Relaxed surfaces of TiZrN2 (R-3m)

Miller indices refer to the conventional cell with roughly a = 3.1 Å, c = 15.3 Å. A slab's termination, or an adsorbate's site, needn't be the most stable one. Unless it was free, the lattice is the bulk crystal's, which may come from another functional.

A (10-14) slab (14 N, 7 Ti and 7 Zr atoms), relaxed in r2SCAN:
28
Lattice="3.1293 0 0 0 6.2398 0 0 0 28.3536" pbc="T T F"
N 0 3.175 7.483
N 0 6.166 7.534
Zr 1.565 1.535 7.604
Ti 1.565 4.69 7.723
N 1.565 4.753 9.715
N 1.565 1.484 9.758
Zr 0 3.115 9.779
Ti 0 6.239 9.773
N 0 0.085 11.928
Ti 1.565 1.573 11.965
N 0 3.057 12.034
Zr 1.565 4.689 11.954
N 1.565 1.645 14.128
Zr 0 0.019 14.177
Ti 0 3.139 14.177
N 1.565 4.632 14.225
N 0 3.221 16.32
Zr 1.565 1.588 16.399
Ti 1.565 4.704 16.388
N 0 6.192 16.426
Ti 0 0.038 18.581
N 1.565 1.525 18.639
Zr 0 3.163 18.574
N 1.565 4.794 18.596
Ti 1.565 1.588 20.631
Zr 1.565 4.742 20.75
N 0 0.111 20.819
N 0 3.102 20.87
